Relaxed structures: amorphous SiO2/HfO2 with an oxide layer of 75% Mg and 25% Hg

Each slab has the added oxide between SiO2 below and HfO2 above. Learned potentials melted, quenched and relaxed it. DFT then relaxed only its middle, for up to 12 steps.

A slab (Hf24Hg2Mg6O104Si24), relaxed in r2SCAN:
160
Lattice="10.5 0 0 0 10.5 0 0 0 28" pbc="T T F"
O 2.559 4.74 5.193
O 4.433 6.752 5.207
O 5.259 4.156 5.263
O 10.474 4.151 5.53
Si 4.066 5.213 5.641
O 2.59 8.597 5.64
O 5.955 1.586 5.748
O 5.133 9.379 5.703
O 7.864 3.404 5.941
O 10.284 9.016 5.918
Si 4.122 8.143 6.046
Si 6.244 3.152 6.127
Si 1.242 4.993 6.145
O 0.971 6.608 6.176
O 7.634 10.082 6.204
Si 1.165 8.214 6.348
Si 6.064 0.06 6.362
Si 9.262 3.897 6.605
Si 8.955 9.348 6.844
O 3.843 5.244 7.24
O 9.126 5.378 7.247
O 8.441 7.936 7.417
O 4.256 7.725 7.644
O 5.896 3.523 7.673
O 1.379 4.453 7.697
O 9.848 2.943 7.82
O 5.434 0.229 7.861
O 1.408 8.662 7.881
O 6.817 6.023 8.021
Si 8.358 6.497 8.097
O 9.446 10.3 8.058
Si 3.867 6.323 8.434
Si 6.134 4.733 8.735
Si 0.545 3.571 8.794
O 7.311 1.263 9.205
Si 5.708 0.948 9.272
O 2.535 6.733 9.288
O 1.785 2.661 9.379
O 4.854 5.482 9.44
Si 1.962 8.3 9.362
Si 8.718 0.392 9.48
O 4.562 2.142 9.479
O 8.971 6.575 9.6
O 7.114 4.063 9.819
O 3.256 9.15 9.797
O 10.239 4.312 9.927
O 9.841 1.34 10.243
Si 3.114 2.343 10.247
O 0.915 8.781 10.433
O 5.331 10.454 10.521
Si 9.671 5.593 10.716
O 8.22 9.893 10.655
Si 3.789 10.091 10.952
O 2.899 0.955 11.065
O 3.307 3.607 11.285
Si 7.431 3.921 11.401
O 0.394 6.247 11.478
Hg 9.849 8.505 11.607
O 8.456 5.135 11.719
Si 9.774 1.963 11.763
O 8.202 2.551 11.839
O 0.467 2.968 12.089
O 5.988 3.96 12.107
Mg 1.951 5.253 12.071
Si 4.412 4.165 12.423
O 3.957 5.714 12.447
O 3.753 9.357 12.404
Mg 7.501 10.364 12.625
O 8.229 8.442 12.905
O 9.666 0.923 13.074
O 5.473 0.638 13.301
Mg 5.075 6.818 13.72
Si 4.491 9.949 13.74
Mg 1.202 2.83 13.825
O 4.107 3.301 13.759
O 1.697 4.75 13.987
O 9.699 6.55 14.006
O 7.001 6.259 14.056
Si 8.261 7.269 14.071
O 5.449 8.722 14.317
Hg 10.245 9.845 14.501
Mg 5.581 2.15 14.597
O 7.662 0.309 14.67
O 7.174 3.337 14.833
Mg 8.654 2.083 14.856
O 3.455 10.282 14.933
O 4.599 5.58 15.101
O 10.237 3.385 15.179
Hf 0.125 5.354 15.24
O 2.185 2.439 15.451
Hf 3.197 4.306 15.526
O 8.19 8.167 15.464
Hf 6.441 4.949 15.773
Hf 6.667 9.6 15.849
O 0.327 8.5 15.98
O 1.793 5.919 16.236
O 5.612 0.955 16.376
O 4.986 3.488 16.367
O 9.515 1.331 16.498
O 8.969 5.889 16.544
O 6.22 6.819 16.607
O 1.527 0.379 16.829
Hf 0.769 2.41 16.932
Hf 3.639 0.012 16.985
Si 1.106 9.332 17.194
O 5.13 9.162 17.346
Hf 9.05 7.832 17.413
O 2.567 3.858 17.549
O 2.57 8.809 17.547
O 7.844 9.473 17.546
O 7.099 4.132 17.731
O 0.052 4.159 17.816
Hf 5.676 2.383 17.887
Hf 1.918 5.571 18.216
Hf 5.515 7.427 18.198
O 10.347 9.315 18.25
Hf 9.052 0.526 18.272
Hf 8.81 4.938 18.349
O 3.996 1.445 18.457
O 3.757 6.537 18.625
O 0.057 6.649 18.596
O 7.366 1.574 18.685
O 7.68 6.919 18.701
O 0.178 1.615 18.755
O 2.044 0.174 20.359
O 5.543 0.175 20.359
O 9.046 0.175 20.359
O 2.043 5.425 20.357
O 5.544 5.426 20.358
O 9.045 5.425 20.356
O 2.043 7.952 20.549
O 2.044 2.7 20.551
O 5.544 2.701 20.553
O 9.042 2.701 20.551
O 5.544 7.952 20.552
O 9.043 7.951 20.551
Hf 0.292 1.585 20.841
Hf 3.793 1.585 20.842
Hf 7.293 1.586 20.842
Hf 0.293 6.836 20.84
Hf 3.793 6.837 20.84
Hf 7.293 6.837 20.84
Hf 2.044 4.171 21.94
Hf 5.544 4.172 21.941
Hf 9.043 4.172 21.941
Hf 2.044 9.421 21.941
Hf 5.544 9.422 21.942
Hf 9.045 9.421 21.942
O 0.294 0.216 22.316
O 3.793 0.215 22.317
O 7.293 0.214 22.316
O 0.292 5.466 22.314
O 3.793 5.466 22.314
O 7.295 5.465 22.314
O 0.293 3.025 22.364
O 3.794 3.025 22.367
O 7.293 3.024 22.369
O 0.294 8.274 22.365
O 3.793 8.274 22.366
O 7.294 8.273 22.368

A slab (Hf24Hg2Mg6O104Si24), relaxed in r2SCAN:
160
Lattice="10.5 0 0 0 10.5 0 0 0 28" pbc="T T F"
O 8.712 0.802 5.136
O 3.571 0.845 5.303
O 0.924 1.578 5.25
O 3.072 6.178 5.291
O 9.361 3.34 5.378
O 2.744 3.464 5.391
O 6.132 10.405 5.534
O 8.337 8.736 5.577
Si 9.87 1.815 5.715
O 0.664 5.128 5.699
Si 2.43 1.911 5.819
O 8.807 6.131 5.787
O 4.128 8.732 5.761
Si 2.249 4.91 5.94
Si 7.721 10.218 5.879
Si 9.651 4.77 6.121
Si 4.583 10.281 6.061
Si 3.612 7.319 6.348
Si 8.448 7.494 6.617
O 4.711 6.505 7.226
O 9.931 1.533 7.319
O 7.008 7.413 7.311
O 2.51 1.845 7.447
O 2.352 7.602 7.357
O 7.852 10.403 7.492
O 2.392 4.998 7.565
O 4.439 0.126 7.663
O 9.295 4.494 7.694
O 9.434 7.773 7.895
O 7.606 2.42 7.988
O 6.715 4.896 8.076
Si 6.062 6.389 8.086
Si 8.604 1.15 8.172
Si 7.96 3.932 8.446
Si 2.115 6.365 8.396
Si 3.667 1.329 8.465
O 4.771 2.489 8.841
O 0.715 6.568 9.204
Si 9.982 7.606 9.367
O 3.248 6.494 9.549
O 2.94 0.424 9.595
O 6.051 6.859 9.619
O 8.962 0.757 9.698
O 8.354 3.95 10.034
O 10.399 9.02 10.065
O 8.733 7.005 10.19
Si 4.362 2.953 10.435
O 2.752 2.639 10.699
O 4.562 4.52 10.685
Si 7.204 7.073 10.741
Si 9.897 10.427 10.731
Si 2.29 1.077 10.917
O 0.708 0.853 11.037
Si 3.583 5.818 10.967
Si 8.513 4.561 11.529
O 2.154 5.305 11.52
O 5.117 2.048 11.561
O 7.258 5.651 11.646
O 6.808 8.295 11.624
O 10.008 5.145 11.867
O 4.327 6.73 12.042
O 3.055 0.431 12.184
O 9.133 10.209 12.157
Si 0.981 5.188 12.594
O 8.307 3.443 12.694
Si 4.455 1.123 12.798
Mg 4.508 8.515 12.893
Mg 5.858 6.073 13.149
Mg 7.188 9.421 13.116
O 5.404 10.354 13.094
O 1.165 3.735 13.351
O 1.08 6.374 13.683
Hg 10.265 9.548 13.778
O 4.015 1.99 14.047
O 5.838 7.808 14.1
Hf 9.832 3.131 14.166
Mg 6.97 3.763 14.244
O 7.53 5.651 14.31
O 5.196 4.528 14.443
O 3.112 8.366 14.358
Mg 2.77 3.341 14.614
O 8.258 8.789 14.631
O 0.34 1.671 15.067
O 8.064 2.396 15.092
Hf 1.899 7.084 15.341
Hf 7.286 7.251 15.332
O 10.036 4.518 15.43
O 0.63 8.729 15.423
O 3.048 5.271 15.522
Hg 3.755 9.773 15.658
Si 4.643 5.076 15.86
O 5.431 6.413 16.385
O 2.224 2.797 16.495
Si 0.913 1.839 16.601
O 8.548 6.593 16.891
O 9.039 0.031 16.977
Hf 8.332 1.853 16.974
O 1.228 0.303 17.088
O 4.799 4.011 17.138
O 0.573 6.897 17.112
O 4.16 0.337 17.309
O 3.107 7.365 17.26
Hf 10.398 9.146 17.316
O 10.207 2.608 17.439
Hf 9.86 4.936 17.387
O 7.953 3.86 17.621
O 6.501 8.44 17.964
O 6.787 1.64 18.214
Hf 4.917 7.173 18.248
Hf 2.859 3.499 18.426
O 1.276 4.846 18.364
Mg 5.802 10.393 18.463
Hf 2.634 0.047 18.649
Hf 6.218 3.653 18.672
Hf 1.869 6.804 18.731
Hf 7.983 7.176 18.703
O 1.422 8.904 18.736
O 1.898 1.892 18.926
O 6.344 5.768 18.907
O 9.282 8.685 19.003
O 3.688 5.635 19.111
O 4.477 2.411 19.169
O 9.341 5.687 19.199
O 4.221 9.037 19.174
O 2.769 0.271 20.767
O 8.022 0.265 20.765
O 2.77 3.758 20.758
O 8.024 3.776 20.757
O 2.775 7.247 20.764
O 8.027 7.276 20.756
O 5.299 3.767 20.945
O 5.3 7.264 20.947
O 0.048 0.267 20.972
O 5.294 0.268 20.961
O 0.047 3.769 20.959
O 0.054 7.27 20.956
Hf 4.178 2.019 21.248
Hf 9.435 2.019 21.25
Hf 4.179 5.514 21.242
Hf 9.434 5.522 21.243
Hf 4.186 9.013 21.245
Hf 9.434 9.017 21.255
Hf 6.766 0.269 22.346
Hf 1.518 3.765 22.346
Hf 6.763 3.771 22.338
Hf 1.518 7.261 22.349
Hf 6.768 7.267 22.338
Hf 1.519 0.265 22.355
O 2.809 2.018 22.724
O 8.055 2.026 22.712
O 2.808 5.505 22.718
O 8.055 5.526 22.709
O 2.81 9.009 22.712
O 8.058 9.018 22.721
O 0.368 2.02 22.78
O 5.616 2.024 22.771
O 0.365 5.52 22.776
O 5.613 5.518 22.767
O 0.37 9.011 22.785
O 5.619 9.015 22.769

A slab (Hf24Hg2Mg6O104Si24), relaxed in r2SCAN:
160
Lattice="10.5 0 0 0 10.5 0 0 0 29" pbc="T T F"
O 4.519 5.859 5.438
O 4.384 8.617 5.539
O 6.736 7.377 5.576
O 4.951 3.143 5.772
O 8.844 5.83 5.915
O 5.227 0.574 5.974
Si 5.155 7.275 5.96
O 8.979 3.137 6.114
O 2.621 10.382 6.226
O 0.638 4.596 6.371
Si 4.517 4.554 6.428
Si 4.161 9.939 6.446
Si 8.043 7.101 6.511
O 8.569 0.456 6.62
Si 9.541 4.578 6.63
O 9.036 8.365 6.573
O 1.422 2.11 6.681
Si 5.426 1.963 6.789
Si 8.461 1.982 7.136
O 3.075 4.313 7.122
Si 1.624 3.633 7.236
Si 1.598 0.597 7.262
O 6.899 2.22 7.355
Si 9.264 9.726 7.41
O 5.689 4.797 7.535
O 0.322 10.137 7.454
O 5.017 7.252 7.587
O 7.51 6.721 8.009
O 4.508 1.939 8.143
O 4.37 9.854 8.085
O 9.303 4.631 8.264
Si 6.006 6.187 8.308
O 9.339 2.092 8.517
O 2.257 0.732 8.74
O 1.1 3.578 8.789
Si 3.866 0.668 8.926
O 8.564 9.489 8.877
Si 10.008 3.449 9.149
O 5.826 6.208 9.907
O 9.519 7.002 9.883
Si 8.872 8.51 10.162
O 4.221 0.472 10.47
O 9.791 4.143 10.612
Si 9.408 5.739 10.934
O 7.435 8.188 10.873
O 9.931 9.325 11.049
Si 6.673 6.769 11.219
O 7.883 5.691 11.485
Hg 3.372 7.431 11.467
O 1.919 10.202 11.477
O 10.365 1.365 11.846
Si 3.468 0.017 11.859
Si 0.347 10.342 11.946
Hg 2.595 5.047 11.996
O 10.495 6.144 12.059
O 5.663 6.878 12.44
O 4.124 9.174 12.5
O 1.942 3.152 12.691
O 3.695 1.225 12.871
Mg 0.068 2.75 13.152
O 4.375 3.793 13.358
Si 3.271 2.628 13.542
O 0.272 9.788 13.455
Si 0.081 5.994 13.69
O 9.816 4.556 13.972
O 1.662 5.841 14.008
Mg 4.971 7.856 14.004
O 8.201 0.126 14.238
O 9.879 7.218 14.437
Mg 5.421 4.682 14.698
Hf 9.513 9.186 14.836
O 2.791 2.355 15.048
O 5.754 1.188 15.093
O 6.09 6.519 15.088
Si 7.383 1.137 15.185
O 0.09 2.247 15.185
O 7.865 2.701 15.184
O 3.392 7.569 15.255
O 2.496 10.115 15.427
Hf 9.478 3.752 15.825
Mg 2.576 5.832 15.784
O 7.903 8.273 15.941
Hf 1.567 1.203 16.124
O 4.132 4.58 16.141
Si 3.126 8.843 16.216
Si 7.124 6.861 16.27
O 0.029 9.963 16.325
O 0.653 4.881 16.533
O 4.613 9.358 16.632
O 7.475 0.432 16.7
O 7.842 5.378 16.657
Hf 5.218 0.712 16.967
O 2.147 8.5 17.5
O 3.394 1.495 17.551
O 6.494 7.458 17.692
O 5.833 2.693 17.802
O 9.055 3.146 17.79
Hf 4.058 3.83 17.914
O 0.692 1.188 18.025
Si 1.258 4.891 18.046
O 9.422 8.073 18.024
Hf 7.657 9.326 18.016
O 2.593 5.839 18.051
O 2.036 3.468 18.247
Hf 0.469 9.501 18.324
Hf 7.298 4.102 18.352
O 6.077 10.47 18.714
O 5.412 5.07 18.777
O 9.118 10.442 19.008
O 0.15 5.329 19.109
Hf 9.482 1.86 19.347
Mg 2.521 7.446 19.317
Hf 2.308 1.669 19.474
O 7.792 5.562 19.581
Hf 9.431 6.822 19.568
Hf 5.95 6.856 19.572
O 1.93 10.246 19.559
Mg 5.888 1.631 19.74
O 4.11 2.631 19.946
O 7.647 2.709 19.921
O 0.636 8.02 19.943
O 4.301 7.848 19.966
O 7.609 8.142 19.961
O 0.621 2.625 20.134
O 2.428 6.811 21.65
O 2.432 1.555 21.675
O 5.924 1.553 21.676
O 9.419 1.552 21.677
O 5.921 6.806 21.654
O 9.42 6.808 21.651
O 2.431 9.338 21.848
O 9.428 9.336 21.849
O 2.428 4.081 21.86
O 5.924 4.079 21.87
O 9.424 4.078 21.865
O 5.933 9.336 21.851
Hf 0.679 8.221 22.128
Hf 4.18 8.219 22.13
Hf 7.679 8.218 22.132
Hf 0.677 2.967 22.157
Hf 4.176 2.963 22.162
Hf 7.673 2.965 22.163
Hf 2.428 5.559 23.239
Hf 5.924 5.559 23.246
Hf 9.426 5.559 23.241
Hf 2.431 0.297 23.252
Hf 5.931 0.297 23.255
Hf 9.429 0.297 23.254
O 0.678 1.592 23.627
O 4.178 1.591 23.636
O 7.673 1.593 23.637
O 0.675 6.851 23.6
O 4.173 6.851 23.607
O 7.673 6.851 23.609
O 0.678 4.411 23.675
O 4.173 4.409 23.682
O 7.676 4.412 23.68
O 0.68 9.649 23.666
O 4.182 9.647 23.666
O 7.683 9.648 23.671

A slab (Hf24Hg2Mg6O104Si24), relaxed in r2SCAN:
160
Lattice="10.5 0 0 0 10.5 0 0 0 28" pbc="T T F"
O 7.79 6.24 5.283
O 4.939 6.402 5.335
O 10.41 6.859 5.273
O 6.233 4.165 5.508
O 9.533 4.225 5.613
O 0.733 9.463 5.644
O 2.525 7.428 5.658
O 2.498 0.951 5.823
Si 6.339 5.727 5.838
O 10.414 1.648 5.929
O 7.831 2.153 5.905
Si 9.263 5.832 5.865
Si 0.988 7.881 5.993
O 5.089 1.95 6.067
Si 1.001 0.464 6.271
Si 9.294 2.764 6.339
Si 6.422 2.822 6.375
Si 3.802 6.824 6.45
Si 3.625 1.691 6.734
O 2.949 3.075 7.221
O 6.349 5.993 7.445
O 4.55 7.909 7.415
O 3.467 5.588 7.483
O 9.305 6.053 7.49
O 0.857 7.606 7.596
O 1.061 4.887 7.832
O 0.977 0.293 7.877
O 7.126 8.416 7.92
O 3.947 0.714 7.968
O 9.174 3.035 7.962
O 6.599 3.22 7.962
Si 2.572 4.368 8.095
Si 5.906 7.375 8.15
Si 0.24 6.236 8.226
O 9.079 9.995 8.608
O 6.504 0.295 8.713
Si 7.905 3.385 8.94
Si 7.565 9.588 8.939
Si 4.955 0.376 9.191
Si 0.055 10.34 9.17
O 2.679 4.147 9.674
O 8.266 4.768 9.732
O 5.476 7.141 9.696
O 0.38 6.495 9.815
O 0.826 9.083 9.792
O 4.371 9.566 9.911
O 2.818 7.436 10.046
O 7.701 2.323 10.187
O 5.077 1.548 10.361
Si 4.274 8.019 10.438
O 7.453 9.046 10.432
O 10.362 0.809 10.468
Si 1.284 7.724 10.5
O 0.057 4.08 10.876
Si 1.754 3.946 10.974
Si 9.135 5.031 11.105
Si 6.421 2.016 11.173
O 1.878 2.366 11.366
Mg 10.053 2.305 11.544
O 9.017 6.479 11.716
Mg 6.961 7.642 11.665
O 5.976 3.35 11.978
O 2.132 5.127 11.991
O 4.623 7.891 11.962
O 1.107 7.902 12.081
O 6.928 0.919 12.253
O 8.454 4.023 12.258
Hg 3.29 1.252 12.368
Hg 0.149 10.205 12.533
O 6.369 5.902 12.594
Si 6.91 4.415 12.82
Mg 10.15 7.141 13.249
O 4.669 0.013 13.326
O 6.769 8.879 13.315
Mg 4.614 6.626 13.385
Si 6.317 10.444 13.417
Si 1.935 4.921 13.615
O 1.527 3.36 13.718
O 9.504 8.998 13.677
O 3.41 5.211 14.179
O 0.76 5.816 14.271
O 6.875 4.087 14.377
O 6.895 0.308 14.909
O 8.979 6.813 14.935
Hf 7.989 8.535 14.985
Mg 3.907 9.421 14.962
O 3.996 7.476 15.075
O 0.165 1.035 15.193
O 3.009 0.815 15.323
Hf 1.645 2.354 15.407
Si 6.844 4.242 15.979
Hf 10.128 5.677 16.233
Hf 3.564 5.901 16.22
O 0.416 3.768 16.28
O 3.028 3.646 16.445
O 6.425 2.753 16.522
O 8.3 4.671 16.533
O 5.492 5.066 16.491
O 6.836 8.087 16.54
O 8.812 9.589 16.509
O 4.906 9.857 16.637
O 1.671 9.443 16.75
Hf 6.708 0.738 16.935
O 1.629 6.049 16.988
Hf 10.219 0.41 17.062
Hf 3.253 0.426 17.319
O 8.598 1.527 17.514
O 1.521 1.703 17.585
O 10.021 7.208 17.636
O 3.656 7.248 17.794
O 4.856 1.534 17.959
Hf 5.093 3.524 18.145
Hf 1.577 3.811 18.066
Hf 1.59 8.077 18.127
Hf 5.342 8.313 18.145
Hf 8.385 8.266 18.224
Mg 8.59 3.458 18.285
O 10.3 4.49 18.645
O 6.862 9.905 18.568
O 6.803 4.197 18.732
O 3.402 4.538 18.705
O 3.284 9.558 18.748
O 10.363 9.605 18.669
O 6.837 7.229 18.842
O 1.591 3.243 20.311
O 5.089 3.242 20.311
O 8.59 3.243 20.312
O 1.588 8.493 20.312
O 5.091 8.493 20.314
O 8.59 8.493 20.314
O 1.591 0.518 20.507
O 5.093 0.517 20.507
O 8.59 0.517 20.512
O 1.594 5.768 20.504
O 5.09 5.768 20.508
O 8.591 5.766 20.511
Hf 3.341 4.654 20.796
Hf 6.84 4.654 20.796
Hf 10.342 4.654 20.795
Hf 3.341 9.905 20.796
Hf 6.84 9.904 20.801
Hf 10.341 9.903 20.799
Hf 1.592 1.99 21.894
Hf 5.092 1.988 21.895
Hf 8.591 1.989 21.896
Hf 1.593 7.238 21.894
Hf 5.09 7.238 21.897
Hf 8.592 7.238 21.897
O 3.342 0.842 22.321
O 6.84 0.841 22.325
O 10.342 0.841 22.321
O 3.341 3.282 22.267
O 6.837 3.281 22.267
O 10.342 3.28 22.265
O 3.342 6.091 22.323
O 6.839 6.092 22.321
O 10.344 6.089 22.32
O 3.337 8.532 22.266
O 6.84 8.531 22.272
O 10.341 8.528 22.269

A slab (Hf24Hg2Mg6O104Si24), relaxed in r2SCAN:
160
Lattice="10.5 0 0 0 10.5 0 0 0 28" pbc="T T F"
O 7.074 5.351 5.298
O 8.519 3.264 5.369
O 4.987 6.878 5.458
O 9.658 9.838 5.489
O 0.181 1.954 5.637
O 0.359 4.674 5.649
O 5.812 2.971 5.736
O 2.232 6.563 5.728
O 10.15 7.222 5.66
O 7.643 7.976 5.738
O 3.707 4.437 5.772
Si 6.57 6.749 5.948
Si 7.146 3.866 5.966
Si 9.993 3.36 6.06
Si 3.713 6.039 6.12
Si 0.732 6.16 6.229
Si 9.18 8.419 6.165
Si 0.029 0.477 6.289
O 3.584 1.677 6.381
Si 4.358 3.107 6.47
O 1.559 10.446 6.497
Si 2.772 0.63 7.339
O 6.54 6.491 7.536
O 7.267 3.893 7.591
O 9.779 0.637 7.733
O 9.819 3.483 7.672
O 3.912 6.239 7.724
O 9.44 8.628 7.784
O 0.684 6.24 7.859
O 3.672 9.899 7.941
O 4.418 3.445 8.04
Si 8.556 4.02 8.546
Si 5.299 6.483 8.548
O 2.139 1.494 8.567
O 6.211 10.471 8.635
Si 9.726 9.904 8.81
O 8.817 5.601 8.869
Si 4.929 9.606 8.959
O 5.193 7.991 9.131
Si 10.366 6.092 9.255
O 0.754 9.996 9.425
Mg 6.755 1.488 9.611
Si 4.573 3.836 9.61
O 8.274 2.946 9.684
O 5.386 5.301 9.656
Si 1.274 0.982 9.883
O 0.61 4.93 10.107
O 10.315 7.419 10.19
O 8.896 9.594 10.181
O 5.389 2.664 10.335
O 3.123 4.108 10.267
O 10.429 1.738 10.445
O 4.41 9.955 10.476
O 2.318 0.943 11.127
Si 9.002 2.311 11.063
Si 1.896 4.755 11.107
Si 9.72 8.557 11.191
O 7.709 1.4 11.409
Si 3.522 0.013 11.66
O 2.272 6.252 11.676
Hg 4.268 6.963 11.776
O 9.185 3.575 12.026
Hg 6.724 7.575 11.987
O 0.304 9.358 12.119
Mg 6.054 2.317 12.219
O 8.792 7.87 12.329
O 1.524 3.872 12.4
O 2.862 9.284 12.507
O 4.52 0.814 12.682
O 5.624 4.047 12.856
Si 1.427 9.302 13.292
O 9.596 1.653 13.58
Hf 10.405 3.658 13.653
Mg 1.944 6.094 13.672
O 3.846 5.751 13.95
O 0.056 5.587 13.964
O 6.455 1.298 14.147
Si 5.257 4.964 14.086
Mg 9.703 7.284 14.081
O 6.448 6.16 14.193
O 1.179 7.983 14.211
Si 4.952 0.695 14.305
O 1.486 10.473 14.42
Hf 8.246 1.63 15.046
O 3.983 1.804 15.033
O 4.695 9.787 14.998
O 8.833 3.573 15.141
O 1.177 3.097 15.233
O 8.268 7.793 15.329
O 5.336 4.183 15.507
Si 7.021 6.79 15.554
Hf 2.199 1.404 15.659
O 9.277 0.218 15.91
Mg 1.557 8.895 16.183
O 5.973 7.568 16.508
O 7.319 5.6 16.63
O 3.115 7.867 16.716
O 6.614 10.141 16.828
O 2.945 5.2 16.855
O 10.167 5.524 16.872
O 7.514 2.285 17.026
Hf 4.676 9.136 17.01
O 2.692 10.481 17.025
Hf 1.149 4.113 17.124
O 10.391 8.425 17.088
Hf 8.537 9.281 17.07
Hf 4.397 3.801 17.154
Hf 8.607 3.992 17.158
O 2.631 2.628 17.38
O 10.196 2.973 17.719
Hf 6.621 0.984 18.338
O 5.072 2.31 18.258
Hf 3.114 6.624 18.346
Hf 6.572 6.52 18.408
Hf 10.206 6.808 18.422
O 8.266 7.64 18.394
Mg 3.428 1.19 18.53
O 4.921 5.085 18.657
O 4.854 7.683 18.659
O 1.468 7.709 18.816
O 4.878 10.301 18.754
O 8.305 10.353 18.795
O 8.196 5.012 18.885
O 1.351 5.169 18.877
O 3.097 1.001 20.482
O 6.603 0.998 20.481
O 10.1 1 20.485
O 6.602 6.248 20.478
O 10.103 6.249 20.479
O 3.097 6.252 20.483
O 3.101 3.722 20.678
O 6.601 3.72 20.671
O 10.101 3.721 20.68
O 3.1 8.973 20.68
O 6.602 8.97 20.674
O 10.1 8.972 20.675
Hf 1.351 4.837 20.967
Hf 4.851 4.836 20.962
Hf 8.351 4.835 20.961
Hf 1.349 10.087 20.967
Hf 4.851 10.085 20.964
Hf 8.351 10.087 20.965
Hf 3.101 2.249 22.067
Hf 6.601 2.25 22.064
Hf 10.1 2.249 22.071
Hf 3.099 7.5 22.068
Hf 6.601 7.498 22.064
Hf 10.1 7.499 22.064
O 1.35 0.955 22.442
O 4.85 0.953 22.436
O 8.351 0.955 22.441
O 1.348 6.204 22.441
O 4.853 6.202 22.437
O 8.352 6.204 22.434
O 1.351 3.397 22.494
O 4.852 3.395 22.489
O 8.347 3.397 22.491
O 1.348 8.647 22.492
O 4.851 8.644 22.491
O 8.349 8.646 22.492

A slab (Hf24Hg2Mg6O104Si24), relaxed in r2SCAN:
160
Lattice="10.5 0 0 0 10.5 0 0 0 28" pbc="T T F"
O 1.726 0.815 5.207
O 8.563 4.352 5.26
O 8.873 7.211 5.34
O 9.904 9.843 5.328
O 4.494 1.259 5.405
O 7.326 1.817 5.531
O 9.898 2.016 5.565
O 2.766 3.223 5.588
O 5.592 3.574 5.812
Si 0.227 0.651 5.869
Si 2.967 1.622 5.899
Si 8.563 2.838 5.946
Si 8.208 5.837 5.916
O 6.58 5.995 5.869
Si 5.797 2.002 6.073
O 1.761 5.754 6.092
Si 9.53 8.482 6.155
Si 2.728 4.519 6.542
Si 5.654 4.928 6.677
O 0.451 7.987 6.709
O 4.114 5.325 6.803
Si 1.43 6.865 7.244
O 8.553 8.902 7.369
O 0.432 0.506 7.484
O 2.876 1.287 7.493
O 8.64 5.703 7.487
O 5.712 1.647 7.644
O 8.455 3.114 7.56
O 2.737 7.598 7.874
O 2.188 3.916 7.957
O 6.353 4.644 8.124
Si 7.969 4.474 8.334
Si 1.719 0.686 8.468
O 0.811 6.047 8.496
O 6.681 10.021 8.787
Si 8.082 9.222 8.866
Si 6.219 1.088 9.072
O 1.886 9.722 9.069
Si 1.702 4.857 9.233
Si 2.711 8.378 9.308
O 7.766 7.79 9.646
O 1.699 1.682 9.723
O 7.05 2.239 9.742
O 4.195 8.808 9.76
O 8.371 4.529 9.861
O 9.17 9.938 9.869
O 4.983 0.784 10.128
O 3.021 5.186 10.065
O 0.526 4.336 10.264
O 2.041 7.745 10.679
Mg 4.573 4.319 10.83
Si 9.606 4.802 10.864
Si 4.421 9.981 10.868
Si 2.404 1.582 11.162
Si 8.075 7.383 11.182
O 9.324 6.34 11.304
O 3.043 0.123 11.521
O 3.455 2.791 11.478
Si 8.969 10.114 11.517
Mg 7.536 2.514 11.558
O 7.957 0.722 11.889
O 6.693 6.879 11.933
O 4.104 6.717 12.043
O 5.221 9.188 12.047
O 1.155 1.982 12.148
O 9.267 3.845 12.121
Si 2.515 7.128 12.089
O 8.511 8.646 12.067
O 5.923 3.843 12.196
O 10.366 10.311 12.369
O 1.533 5.929 12.606
Si 5.373 7.642 12.556
Hg 2.423 3.842 12.957
Si 0.393 1.054 13.233
O 2.322 8.035 13.488
Si 6.216 3.522 13.749
O 7.513 2.538 13.789
Hf 9.062 3.904 14.132
O 1.586 0.625 14.242
O 9.929 1.928 14.169
O 5.417 7.566 14.162
O 7.075 4.769 14.454
O 9.481 5.984 14.537
Hf 0.907 6.497 14.501
O 4.994 2.816 14.563
O 1.21 4.204 14.708
Mg 7 6.641 14.807
Hf 2.327 9.548 14.963
O 4.221 10.245 15.052
O 0.33 8.343 15.15
O 7.443 8.386 15.712
Mg 5.351 8.702 15.833
Hf 5.386 1.266 15.947
Mg 9.009 1.551 15.884
Hg 2.512 3.284 16.025
O 9.134 3.522 16.119
O 1.904 6.354 16.241
O 7.314 0.736 16.258
Hf 9.214 8.06 16.332
O 6.547 6.099 16.732
O 1.811 9.909 16.818
O 6.352 3.158 16.983
O 3.894 2.298 17.169
Hf 7.836 4.581 17.21
O 9.143 6.381 17.318
O 5.366 10.145 17.287
O 10.078 1.381 17.537
O 4.2 7.575 17.46
O 9.275 9.418 17.77
Hf 2.56 6.553 18.032
Hf 7.114 10.215 18.092
Hf 0.655 10.182 18.319
O 4.097 5.081 18.423
Hf 5.681 6.648 18.408
Hf 0.224 2.998 18.525
Hf 5.162 3.31 18.532
O 9.161 4.173 18.724
O 1.314 4.847 18.788
Mg 10.02 5.948 18.931
O 1.469 8.106 18.885
O 6.802 8.266 18.921
O 1.512 1.396 19.045
O 6.703 1.399 19.012
O 6.627 4.791 18.982
O 0.223 3.034 20.603
O 5.473 3.035 20.609
O 0.221 6.536 20.605
O 5.47 6.537 20.61
O 0.22 10.034 20.604
O 5.469 10.036 20.61
O 2.751 3.035 20.803
O 8 3.036 20.806
O 2.749 6.535 20.803
O 7.998 6.538 20.807
O 2.748 10.036 20.804
O 7.997 10.036 20.807
Hf 1.637 1.286 21.087
Hf 6.887 1.287 21.095
Hf 1.639 4.784 21.088
Hf 6.888 4.786 21.093
Hf 1.636 8.285 21.088
Hf 6.885 8.287 21.096
Hf 4.223 3.034 22.193
Hf 9.475 3.035 22.191
Hf 4.221 6.534 22.194
Hf 9.474 6.536 22.191
Hf 4.22 10.035 22.194
Hf 9.474 10.035 22.191
O 0.269 1.286 22.559
O 3.076 1.286 22.616
O 5.517 1.285 22.566
O 8.328 1.286 22.62
O 0.269 4.783 22.559
O 3.077 4.785 22.617
O 5.518 4.785 22.564
O 8.33 4.788 22.619
O 0.269 8.286 22.562
O 3.076 8.285 22.615
O 5.517 8.285 22.569
O 8.329 8.287 22.62
